Relaxed structures: C2/m In2Ge2O7(010) on P42/mnm GeO2(100)

2 cells of In2Ge2O7(010) on 5 of GeO2(100), with [101] along [012]; the film is strained by +1.6% and −3.6% in the plane and +2.0% along its normal. The learned potential PET-MAD placed the film on the substrate, for up to three pairs of terminations. DFT then relaxed up to 6 Å on each side of the interface, with the rest of the substrate held and the rest of the film rigid, and the same atoms of each slab alone.

The strained slab of C2/m In2Ge2O7(010) alone (20 Ge, 20 In and 70 O atoms), relaxed in r2SCAN+rVV10:
110
Lattice="-5.7505 4.3996 0 -2.8753 -8.7991 0 0 0 34.56" pbc="T T F"
O -6.591 -5.941 6.689
O -2.279 -3.741 6.689
O -5.356 -2.076 6.688
O -1.043 0.123 6.688
In -5.974 -4.009 6.888
In -1.661 -1.809 6.888
O -3.1 -6.208 7.718
O -4.537 0.391 7.718
Ge -3.287 -7.901 8.141
Ge -2.91 -4.516 8.141
Ge -4.724 -1.301 8.141
Ge -4.348 2.083 8.141
O -4.599 -4.125 8.455
O -7.348 -3.891 8.455
O -3.036 -1.691 8.456
O -6.036 2.474 8.455
O -2.098 -4.086 9.64
O -5.536 -1.732 9.641
O -1.223 0.468 9.641
O -3.536 2.514 9.641
In -5.973 -4.008 10.056
In -1.66 -1.808 10.056
In -6.693 -0.709 11.063
In -2.38 1.491 11.063
O -4.776 -5.135 11.35
O -6.214 1.464 11.35
O -7.171 -2.882 11.35
O -2.859 -0.682 11.35
O -3.947 -7.295 12.79
O -2.251 -5.121 12.79
Ge -3.926 -4.636 12.789
Ge -8.023 -3.382 12.789
O -3.821 -2.909 12.786
Ge -3.71 -1.182 12.789
O -5.384 -0.695 12.79
O -3.688 1.478 12.79
Ge -5.364 1.964 12.789
O -5.259 3.691 12.786
O -4.735 -5.119 14.264
O -7.216 -2.898 14.266
O -2.903 -0.699 14.266
O -6.172 1.48 14.264
In -6.693 -0.71 14.503
In -2.38 1.49 14.503
In -5.973 -4.009 15.567
In -1.661 -1.809 15.567
O -2.184 -3.997 15.803
O -5.453 -1.82 15.805
O -1.14 0.38 15.805
O -3.622 2.602 15.803
Ge -3.207 -7.935 17.28
O -3.102 -6.208 17.277
Ge -2.991 -4.482 17.28
O -7.282 -4.021 17.281
O -4.666 -3.995 17.281
O -2.969 -1.821 17.281
Ge -4.645 -1.336 17.28
O -4.54 0.391 17.277
Ge -4.428 2.118 17.28
O -6.103 2.604 17.281
O -2.184 -3.998 18.757
O -5.454 -1.819 18.755
O -1.141 0.381 18.755
O -3.622 2.601 18.757
In -5.974 -4.009 18.994
In -1.661 -1.81 18.994
In -6.692 -0.709 20.058
In -2.38 1.491 20.058
O -4.734 -5.12 20.296
O -7.216 -2.897 20.294
O -2.903 -0.698 20.294
O -6.172 1.48 20.296
O -3.947 -7.295 21.771
O -2.251 -5.121 21.772
Ge -3.926 -4.636 21.771
Ge -8.023 -3.382 21.771
O -3.821 -2.909 21.768
Ge -3.71 -1.182 21.771
O -5.384 -0.695 21.771
O -3.688 1.478 21.772
Ge -5.364 1.964 21.771
O -5.259 3.691 21.768
O -4.774 -5.134 23.213
O -7.175 -2.881 23.213
O -2.862 -0.682 23.213
O -6.212 1.465 23.213
In -6.693 -0.709 23.497
In -2.38 1.491 23.497
In -5.973 -4.007 24.504
In -1.66 -1.807 24.504
O -2.086 -4.078 24.925
O -5.547 -1.74 24.923
O -1.234 0.46 24.923
O -3.524 2.521 24.925
O -4.591 -4.115 26.103
O -7.355 -3.898 26.103
O -3.042 -1.698 26.103
O -6.029 2.485 26.103
Ge -3.289 -7.906 26.418
Ge -2.908 -4.514 26.419
Ge -4.727 -1.306 26.418
Ge -4.345 2.085 26.419
O -3.103 -6.209 26.83
O -4.541 0.39 26.83
In -5.973 -4.009 27.668
In -1.661 -1.809 27.668
O -6.59 -5.939 27.873
O -2.277 -3.739 27.873
O -5.355 -2.08 27.875
O -1.042 0.119 27.875
